Relaxed point defects in HgLi2SiSe4 (P21)

Each is one defect in a periodic cell, named by the atoms that it adds and removes. Nearby atoms may have rearranged, and its site needn't be the most stable one. Unless it was free, the lattice is the bulk crystal's, which may come from another functional.

Hg in place of one Se atom (Hg7Li12Se23Si6, charge -3, atomic moments summing to 0.6 μB), loosely relaxed in r2SCAN+rVV10:
48
Lattice="6.9975 -6.6609 -0.0107 -0.2 -6.6609 8.2275 -6.7975 -6.6609 -8.2168" pbc="T T T"
Si -1.131 -13.304 -6.184
Se -1.062 -11.032 -6.086
Se -5.998 -7.477 -6.02
Se -2.179 -14.116 -4.364
Li -2.392 -9.939 -4.253
Se -2.542 -7.488 -4.302
Se 2.435 -10.688 -4.151
Li -4.821 -6.515 -4.007
Se -4.696 -10.764 -3.93
Se -0.958 -10.797 -2.482
Si 1.152 -9.915 -2.474
Se 1.151 -7.584 -2.426
Se -0.648 -4.301 -2.305
Li -0.939 -13.335 -2.191
Si -5.684 -9.917 -2.083
Li -1.232 -6.825 -2.139
Se 1.35 -14.34 -1.941
Hg 4.65 -10.29 -0.346
Se -4.55 -10.564 -0.204
Hg -2.162 -16.643 -0.127
Hg 1.995 -10.327 -0.125
Se 2.264 -4.154 -0.094
Hg 2.043 -7.089 -0.005
Se -2.287 -13.985 0.11
Hg -4.931 -13.115 0.134
Hg -0.705 -9.765 0.101
Se 4.795 -7.316 0.062
Se -2.176 -7.517 0.239
Hg 2.134 -12.914 0.736
Li 1.066 -16.824 1.88
Si -1.196 -6.679 2.135
Se -1.16 -4.432 2.084
Li 1.072 -3.365 2.076
Si -1.468 -13.446 2.221
Se -1.604 -11.203 2.242
Se 0.531 -14.441 2.445
Se 0.935 -7.501 2.37
Li 0.739 -10.177 2.52
Se 4.642 -14.072 3.927
Li 2.257 -13.227 3.926
Li 4.73 -9.958 3.995
Li -2.403 -9.906 4.229
Se 2.369 -10.743 4.345
Li 2.306 -6.574 4.253
Se 5.996 -10.814 6.012
Li 5.821 -13.37 6.085
Se 1.122 -7.79 6.121
Si 1.203 -10.073 6.15

Hg in place of one Se atom (Hg7Li12Se23Si6, charge -5, atomic moments summing to 0.7 μB), relaxed in r2SCAN+rVV10:
48
Lattice="6.9975 -6.6609 -0.0107 -0.2 -6.6609 8.2275 -6.7975 -6.6609 -8.2168" pbc="T T T"
Si -1.028 -13.266 -6.218
Se -1.003 -10.989 -6.069
Se -5.932 -7.505 -5.897
Se -2.211 -14.111 -4.479
Se 2.434 -10.713 -4.4
Se -2.49 -7.526 -4.275
Li -2.367 -9.964 -4.234
Se -4.686 -10.744 -3.981
Li -4.718 -6.483 -3.965
Si 1.129 -10.009 -2.677
Se -0.965 -10.949 -2.567
Se 0.978 -7.709 -2.524
Li -0.956 -13.417 -2.247
Si -5.673 -9.905 -2.128
Se -0.736 -4.196 -2.145
Li -1.253 -6.759 -2.015
Se 1.366 -14.333 -1.946
Hg 2.072 -10.521 -0.494
Se -4.51 -10.611 -0.284
Se 2.255 -4.263 -0.151
Hg -2.252 -16.635 -0.067
Hg 4.655 -9.946 -0.002
Hg -0.585 -9.569 0.037
Se 5.088 -7.079 -0.043
Se -2.284 -13.952 0.146
Hg 2.146 -7.662 0.121
Hg -4.958 -13.158 0.214
Se -2.343 -7.387 0.363
Hg 2.023 -12.813 0.846
Li 1.082 -16.821 1.709
Li 1.058 -3.428 1.995
Se 0.555 -14.494 2.327
Si -1.427 -13.425 2.257
Se -1.392 -11.216 2.325
Li 0.927 -10.096 2.275
Si -1.347 -6.667 2.291
Se -1.186 -4.413 2.286
Se 0.703 -7.502 2.624
Li 2.059 -13.236 3.989
Se 4.424 -14.045 4.056
Li 4.641 -9.922 4.076
Li -2.416 -9.927 4.214
Li 2.291 -6.551 4.226
Se 2.3 -10.746 4.316
Li -1.026 -6.663 5.941
Se 5.995 -10.75 6.032
Si 1.164 -10.086 6.154
Se 1.235 -7.788 6.154

Si in place of one Se atom (Hg6Li12Se23Si7, charge -2), loosely relaxed in r2SCAN+rVV10:
48
Lattice="6.9975 -6.6609 -0.0107 -0.2 -6.6609 8.2275 -6.7975 -6.6609 -8.2168" pbc="T T T"
Si -1.089 -13.32 -6.169
Se -1.046 -11.039 -6.051
Se -5.958 -7.498 -5.998
Se -2.173 -14.125 -4.372
Se -2.294 -7.478 -4.371
Li -2.284 -9.957 -4.149
Li -4.62 -6.596 -4.06
Se -4.613 -10.822 -3.869
Se 2.399 -10.784 -3.901
Se -0.871 -10.846 -2.282
Se 1.235 -7.689 -2.282
Se -0.711 -4.235 -2.256
Li -0.941 -13.407 -2.215
Li -1.088 -6.774 -2.151
Se 1.363 -14.427 -2.095
Si -5.682 -10.009 -2.072
Si 1.295 -10.001 -2.072
Hg 4.4 -10.314 -0.494
Hg -2.114 -16.664 -0.101
Se -4.707 -10.63 -0.078
Hg -1.892 -9.925 -0.095
Hg 2.16 -6.871 0.035
Se 2.261 -4.044 -0.029
Se -2.213 -13.964 0.076
Hg -4.879 -13.261 0.138
Hg 1.898 -12.797 0.126
Si 2.052 -10.356 0.082
Se -2.26 -7.339 0.14
Se 4.84 -7.319 0.063
Se -1.289 -4.38 2.01
Si -1.293 -13.384 2.124
Si -1.273 -6.622 2.097
Li 1.069 -16.746 2.171
Se 0.793 -14.238 2.201
Se -1.329 -11.097 2.202
Li 0.992 -3.417 2.189
Se 0.854 -7.428 2.268
Li 0.966 -9.992 2.424
Se 4.625 -14.111 3.874
Li 2.25 -13.282 4.036
Li 4.687 -9.97 3.997
Li -2.445 -9.953 4.16
Li 2.29 -6.643 4.161
Se 2.342 -10.786 4.424
Li 5.813 -13.415 6.035
Se 5.99 -10.851 6.009
Se 1.143 -7.766 6.091
Si 1.179 -10.044 6.186

Si in place of one Se atom (Hg6Li12Se23Si7, charge -1, atomic moments summing to 0.4 μB), loosely relaxed in r2SCAN+rVV10:
48
Lattice="6.9975 -6.6609 -0.0107 -0.2 -6.6609 8.2275 -6.7975 -6.6609 -8.2168" pbc="T T T"
Si -1.098 -13.321 -6.169
Se -1.091 -11.044 -6.05
Se -5.963 -7.479 -5.981
Se -2.204 -14.146 -4.405
Se -2.34 -7.436 -4.377
Li -2.287 -9.917 -4.145
Li -4.663 -6.563 -4.028
Se 2.414 -10.739 -3.893
Se -4.587 -10.817 -3.835
Li -0.956 -13.413 -2.256
Se -0.89 -10.831 -2.272
Se 1.182 -7.652 -2.241
Li -1.146 -6.71 -2.169
Se -0.771 -4.168 -2.162
Si -5.683 -9.992 -2.063
Si 1.229 -9.938 -2.149
Se 1.364 -14.401 -2.041
Si 2.22 -10.57 -0.166
Hg 4.589 -10.129 -0.153
Hg -2.084 -16.629 -0.111
Se -4.733 -10.646 -0.059
Hg -2.031 -9.897 -0.115
Se 4.854 -7.289 0.024
Hg 2.193 -6.731 0.02
Se 2.276 -3.996 -0.039
Se -2.216 -13.947 0.062
Hg -4.894 -13.304 0.123
Se -2.328 -7.282 0.117
Hg 1.798 -12.907 0.311
Si -1.338 -13.365 2.12
Se 0.866 -7.577 2.146
Si -1.25 -6.686 2.055
Se -1.149 -4.424 2.098
Li 1.038 -16.814 2.151
Se -1.274 -11.081 2.162
Li 1.097 -3.375 2.216
Se 0.736 -14.293 2.265
Li 1.031 -10.127 2.387
Se -2.346 -7.47 3.856
Li 4.668 -9.991 4.016
Li 2.264 -13.335 4.072
Li -2.394 -9.963 4.14
Li 2.241 -6.648 4.064
Se 2.316 -10.843 4.424
Se 5.995 -10.845 6.012
Li -1.142 -6.749 5.998
Se 1.176 -7.767 6.051
Si 1.151 -10.043 6.168

Si in place of one Li atom (Hg6Li11Se24Si7, charge +3), loosely relaxed in r2SCAN+rVV10:
48
Lattice="6.9975 -6.6609 -0.0107 -0.2 -6.6609 8.2275 -6.7975 -6.6609 -8.2168" pbc="T T T"
Si -1.122 -13.233 -6.05
Se -1.062 -10.975 -6.029
Se -5.814 -7.349 -6.032
Se -2.439 -7.436 -4.365
Se -2.131 -14.08 -4.284
Si -4.641 -6.688 -4.153
Li -2.251 -10.015 -4.064
Se 2.362 -11.041 -3.868
Se -4.555 -10.85 -3.944
Se 1.537 -14.296 -2.227
Si -5.666 -10.018 -2.239
Se 1.399 -7.934 -2.238
Se -0.817 -4.264 -2.184
Li -0.948 -13.465 -2.149
Se -0.885 -10.937 -2.135
Li -0.918 -6.796 -2.131
Si 1.214 -10.163 -1.95
Hg -4.757 -13.099 -0.271
Se -4.778 -10.474 -0.159
Hg -2.137 -16.82 -0.15
Hg 5.111 -9.93 -0.054
Hg -2.09 -9.835 -0.091
Se 2.233 -4.022 -0.087
Se -2.261 -14.035 0.023
Se 2.294 -10.606 -0.011
Se 4.886 -7.271 0.128
Se -2.273 -7.216 0.064
Hg 2.122 -6.722 0.066
Hg 2.194 -13.157 0.599
Si -1.451 -13.246 1.975
Li 1.028 -16.733 2.078
Si -1.284 -6.671 2.094
Se -1.402 -11.02 2.165
Li 0.96 -10.088 2.241
Se 0.813 -7.549 2.159
Se -1.279 -4.395 2.223
Li 1.052 -3.44 2.173
Se 0.607 -14.201 2.353
Se 4.527 -14.164 3.787
Li 4.49 -9.893 4.028
Li 2.24 -13.236 4.104
Li 2.222 -6.726 4.103
Li -2.393 -9.959 4.193
Se 2.209 -10.785 4.353
Li 5.681 -13.309 5.929
Se 5.976 -10.708 5.903
Se 0.955 -7.766 6.042
Si 1.093 -10.048 6.129

Si in place of one Hg atom (Hg5Li12Se24Si7, charge +2), loosely relaxed in r2SCAN+rVV10:
48
Lattice="6.9975 -6.6609 -0.0107 -0.2 -6.6609 8.2275 -6.7975 -6.6609 -8.2168" pbc="T T T"
Se -5.739 -7.334 -6.355
Si -1.027 -13.229 -6.334
Se -1.04 -10.979 -6.117
Se -1.895 -14.156 -4.51
Se -2.275 -7.469 -4.279
Li -2.227 -9.967 -4.1
Li -4.626 -6.709 -4.018
Se -4.57 -10.858 -3.897
Se 2.398 -10.876 -3.815
Li -0.968 -13.456 -2.211
Se -0.845 -10.897 -2.18
Se 1.295 -7.75 -2.205
Li -0.998 -6.628 -2.208
Se -0.807 -4.011 -2.198
Si -5.719 -10.149 -2.137
Si 1.274 -10.031 -2.092
Se 1.322 -14.552 -2.035
Hg -2.185 -16.917 -0.22
Se -4.779 -10.986 -0.102
Hg 4.838 -9.953 -0.086
Si -4.748 -13.31 0.017
Se 2.183 -10.582 -0.031
Hg -1.865 -9.877 -0.046
Se 4.76 -7.236 -0.048
Se 2.204 -4.036 0.021
Se -2.515 -13.973 0.137
Se -2.232 -7.268 0.056
Hg 1.991 -6.806 0.128
Hg 2.108 -13.224 0.178
Se 0.657 -14.173 2.141
Si -1.321 -6.642 2.091
Se -1.252 -4.368 2.128
Si -1.451 -13.291 2.176
Se -1.412 -11.026 2.246
Li 1.044 -3.342 2.231
Li 1.098 -16.743 2.252
Li 0.938 -10.08 2.271
Se 0.786 -7.522 2.307
Se 4.486 -14.049 3.811
Li 2.131 -13.167 4.049
Li 4.579 -9.945 3.996
Li 2.48 -6.682 4.051
Li -2.541 -9.85 4.161
Se 2.226 -10.623 4.443
Li 5.78 -13.426 5.909
Se 5.934 -10.887 5.897
Si 1.134 -9.985 6.269
Se 1.274 -7.574 6.271

Hg in place of one Li atom (Hg13Li23Se48Si12, charge +1), relaxed in r2SCAN+rVV10:
96
Lattice="7.1975 -6.6609 -8.2382 7.1975 6.6609 -8.2382 13.795 -6.6609 8.2061" pbc="T T T"
Se 15.185 -0.915 -14.405
Si 13.063 -0.008 -14.438
Se 11.95 -0.832 -12.689
Li 11.971 -3.306 -12.365
Li 13.042 -0.062 -10.513
Se 13.37 -4.204 -10.446
Se 20.4 -4.196 -10.442
Si 15.484 -3.372 -10.305
Se 15.343 -1.073 -10.289
Hg 12.112 -3.286 -8.351
Se 23.428 -3.955 -8.296
Se 9.431 -3.934 -8.297
Se 16.427 -3.947 -8.289
Hg 19.127 -3.315 -8.345
Se 9.425 2.707 -8.297
Hg 12.089 3.322 -8.343
Hg 9.289 -6.586 -8.244
Hg 23.261 -6.633 -8.171
Se 11.944 -0.616 -8.195
Hg 9.251 0.022 -8.158
Hg 16.314 -6.634 -8.137
Hg 16.342 0.036 -8.052
Si 12.909 -6.665 -6.212
Si 19.885 -6.675 -6.187
Si 5.877 -0.009 -6.179
Si 12.882 -0.011 -6.179
Se 21.995 -7.53 -6.071
Se 5.925 -4.401 -6.082
Se 12.886 -4.4 -6.077
Se 19.906 -4.398 -6.082
Li 8.197 -3.363 -6.081
Se 5.898 2.267 -6.078
Se 12.932 2.266 -6.085
Se 15.012 -7.519 -6.043
Li 15.232 -3.435 -5.982
Li 22.232 -3.428 -6.003
Se 14.989 -0.876 -6.028
Se 8.002 -0.83 -6.035
Li 8.226 3.177 -6.003
Se 18.743 -7.49 -4.453
Se 18.735 -0.828 -4.459
Se 11.868 -7.541 -4.39
Se 4.743 -0.824 -4.437
Se 11.74 -0.794 -4.425
Li 23.406 -6.633 -4.18
Li 18.774 -9.96 -4.131
Hg 9.413 -6.573 -4.098
Li 16.426 -6.622 -4.131
Li 4.773 -3.293 -4.148
Li 11.863 -3.252 -4.103
Li 18.776 -3.299 -4.134
Li 16.411 0.032 -4.131
Li 9.404 0.064 -4.131
Li 11.795 3.283 -4.11
Se 23.446 -4.165 -3.856
Se 9.446 -3.968 -3.883
Se 16.442 -4.153 -3.836
Se 9.433 2.553 -3.83
Li 19.953 -6.758 -2.305
Li 5.928 -0.101 -2.283
Li 12.967 -0.089 -2.276
Li 19.944 -0.095 -2.312
Se 20.188 -10.86 -2.233
Se 15.304 -7.734 -2.189
Se 22.282 -7.726 -2.222
Li 13.015 -6.737 -2.213
Se 6.182 -4.18 -2.23
Se 13.197 -4.199 -2.21
Se 20.19 -4.2 -2.239
Se 15.277 -1.074 -2.192
Se 8.265 -1.047 -2.168
Si 15.319 -10.009 -2.086
Si 22.296 -10.001 -2.123
Si 22.303 -3.352 -2.12
Si 15.315 -3.348 -2.087
Si 8.274 -3.313 -2.042
Hg 18.901 -9.959 -0.146
Se 9.254 -3.947 -0.069
Se 16.229 -3.95 -0.061
Hg 11.967 -3.274 -0.105
Hg 18.908 -3.313 -0.147
Se 11.769 -7.288 0.013
Se 18.767 -7.28 -0.002
Se 4.759 -0.642 0.038
Se 11.772 -0.607 0.015
Se 18.755 -0.628 -0.013
Hg 16.088 -6.632 0.078
Si 12.684 -6.674 2.047
Se 14.792 -7.531 2.159
Se 12.699 -4.398 2.152
Li 15.028 -3.426 2.23
Li 8.058 -3.426 2.251
Li 16.207 -6.627 4.051
Se 9.247 -4.158 4.404
Se 16.239 -4.157 4.381
Se 15.069 -7.735 5.996

Li in place of one Hg atom (Hg11Li25Se48Si12, charge -1), relaxed in r2SCAN+rVV10:
96
Lattice="7.1975 -6.6609 -8.2382 7.1975 6.6609 -8.2382 13.795 -6.6609 8.2061" pbc="T T T"
Se 15.246 -0.8 -14.432
Si 13.147 -0.035 -14.402
Se 11.961 -0.827 -12.672
Li 11.982 -3.303 -12.355
Li 18.965 -3.3 -12.383
Se 20.38 -4.185 -10.466
Li 13.153 -0.104 -10.514
Se 13.374 -4.193 -10.428
Se 15.489 -1.074 -10.438
Si 15.487 -3.352 -10.322
Hg 11.979 -3.347 -8.353
Hg 19.098 -3.311 -8.361
Se 9.402 -4.092 -8.314
Se 16.422 -3.96 -8.299
Se 23.43 -3.952 -8.305
Se 9.419 2.692 -8.282
Hg 12.081 3.422 -8.335
Li 9.369 -6.678 -8.174
Hg 16.247 -6.655 -8.153
Se 11.962 -0.642 -8.21
Hg 9.271 0.04 -8.161
Hg 16.258 0.013 -8.167
Hg 23.324 -6.651 -8.146
Si 12.869 -6.68 -6.197
Si 19.884 -6.674 -6.196
Si 5.898 -0.019 -6.167
Si 12.878 -0.02 -6.194
Se 22 -7.516 -6.061
Se 12.926 -4.401 -6.099
Se 19.907 -4.396 -6.091
Se 8.005 -0.888 -6.057
Se 5.932 2.26 -6.07
Se 12.909 2.255 -6.093
Se 14.995 -7.525 -6.034
Se 5.898 -4.406 -6.039
Li 8.247 -3.47 -6.036
Li 15.23 -3.416 -6.002
Li 22.24 -3.421 -5.996
Se 15.004 -0.854 -6.045
Li 8.233 3.336 -5.989
Se 11.756 -7.48 -4.424
Se 18.749 -7.477 -4.444
Se 4.751 -0.813 -4.42
Se 11.751 -0.828 -4.436
Se 18.761 -0.814 -4.425
Li 9.37 -6.674 -4.222
Li 11.768 -3.317 -4.152
Li 9.405 0.027 -4.156
Li 18.775 -9.96 -4.135
Li 16.408 -6.627 -4.142
Li 23.427 -6.63 -4.149
Li 4.775 -3.296 -4.101
Li 18.783 -3.297 -4.124
Li 16.417 0.029 -4.133
Se 9.43 -4.179 -3.828
Se 23.435 -4.156 -3.85
Se 16.436 -4.146 -3.84
Se 9.427 2.505 -3.833
Li 12.951 -6.751 -2.279
Li 19.974 -6.746 -2.287
Li 12.951 -0.09 -2.281
Li 20.04 -0.113 -2.27
Se 20.184 -10.855 -2.249
Se 15.276 -7.728 -2.184
Se 22.283 -7.749 -2.213
Se 6.178 -4.196 -2.181
Se 13.183 -4.186 -2.226
Se 20.201 -4.185 -2.235
Se 8.279 -1.077 -2.195
Se 15.271 -1.066 -2.177
Li 5.936 -0.105 -2.224
Si 15.304 -10.007 -2.084
Si 22.318 -10.031 -2.086
Si 8.296 -3.358 -2.087
Si 15.302 -3.343 -2.087
Si 22.314 -3.298 -2.107
Hg 18.95 -9.987 -0.113
Se 9.223 -3.959 -0.058
Se 16.237 -3.953 -0.071
Hg 11.902 -3.311 -0.123
Hg 18.947 -3.287 -0.127
Se 11.762 -7.282 0.031
Se 18.769 -7.291 0.012
Se 11.755 -0.622 0.023
Se 18.769 -0.611 0.011
Hg 16.096 -6.644 0.087
Se 4.701 -0.597 0.05
Si 12.69 -6.678 2.055
Se 12.71 -4.398 2.145
Se 14.809 -7.515 2.19
Li 8.026 -3.421 2.239
Li 15.038 -3.419 2.23
Li 16.187 -6.652 4.156
Se 16.234 -4.151 4.371
Se 9.234 -4.149 4.398
Se 15.151 -7.716 6.16
